Relaxed surfaces of ThRu2Si2 (I4/mmm)

Miller indices refer to the conventional cell with roughly a = 4.2 Å, c = 9.7 Å. A slab's termination, or an adsorbate's site, needn't be the most stable one. Unless it was free, the lattice is the bulk crystal's, which may come from another functional.

A (001) slab (8 Ru, 8 Si and 4 Th atoms), relaxed in RPBE:
20
Lattice="5.9922 0 0 0 5.9922 0 0 0 25.4562" pbc="T T F"
Th 0 0 8.279
Si 2.996 0 9.078
Si 0 2.996 9.078
Ru 1.528 1.528 10.254
Ru 4.465 1.528 10.254
Ru 1.528 4.465 10.254
Ru 4.465 4.465 10.254
Si 0 0 11.413
Si 2.996 2.996 11.504
Th 2.996 0 12.728
Th 0 2.996 12.728
Si 0 0 13.952
Si 2.996 2.996 14.043
Ru 1.469 1.469 15.202
Ru 4.524 1.469 15.202
Ru 1.469 4.524 15.202
Ru 4.524 4.524 15.202
Si 2.996 0 16.378
Si 0 2.996 16.378
Th 2.996 2.996 17.178

A (001) slab with CO added as an adsorbate (1 C, 1 O, 8 Ru, 8 Si and 4 Th atoms), relaxed in RPBE with the first 13 atoms held:
22
Lattice="5.9922 0 0 0 5.9922 0 0 0 25.4562" pbc="T T F"
Th 0 0 7.029
Si 2.996 0 7.828
Si 0 2.996 7.828
Ru 1.528 1.528 9.004
Ru 4.465 1.528 9.004
Ru 1.528 4.465 9.004
Ru 4.465 4.465 9.004
Si 0 0 10.163
Si 2.996 2.996 10.254
Th 2.996 0 11.478
Th 0 2.996 11.478
Si 0 0 12.702
Si 2.996 2.996 12.793
Ru 1.465 1.465 13.916
Ru 4.519 1.474 13.935
Ru 1.474 4.518 13.934
Ru 4.523 4.523 13.921
Si 2.989 0.004 15.087
Si 0.005 2.989 15.087
Th 3.094 3.093 16.026
C 4.627 4.651 17.42
O 5.303 5.336 18.077

A (001) slab with CO added as an adsorbate (1 C, 1 O, 8 Ru, 8 Si and 4 Th atoms), relaxed in RPBE with the first 13 atoms held:
22
Lattice="5.9922 0 0 0 5.9922 0 0 0 25.4562" pbc="T T F"
Th 0 0 7.029
Si 2.996 0 7.828
Si 0 2.996 7.828
Ru 1.528 1.528 9.004
Ru 4.465 1.528 9.004
Ru 1.528 4.465 9.004
Ru 4.465 4.465 9.004
Si 0 0 10.163
Si 2.996 2.996 10.254
Th 2.996 0 11.478
Th 0 2.996 11.478
Si 0 0 12.702
Si 2.996 2.996 12.793
Ru 1.495 1.461 13.912
Ru 4.505 1.471 13.931
Ru 1.495 4.531 13.912
Ru 4.505 4.521 13.931
Si 0.034 2.996 14.946
Si 3.01 0 15.103
Th 2.897 2.996 16.143
C 0.382 2.996 16.94
O 5.366 2.997 17.667
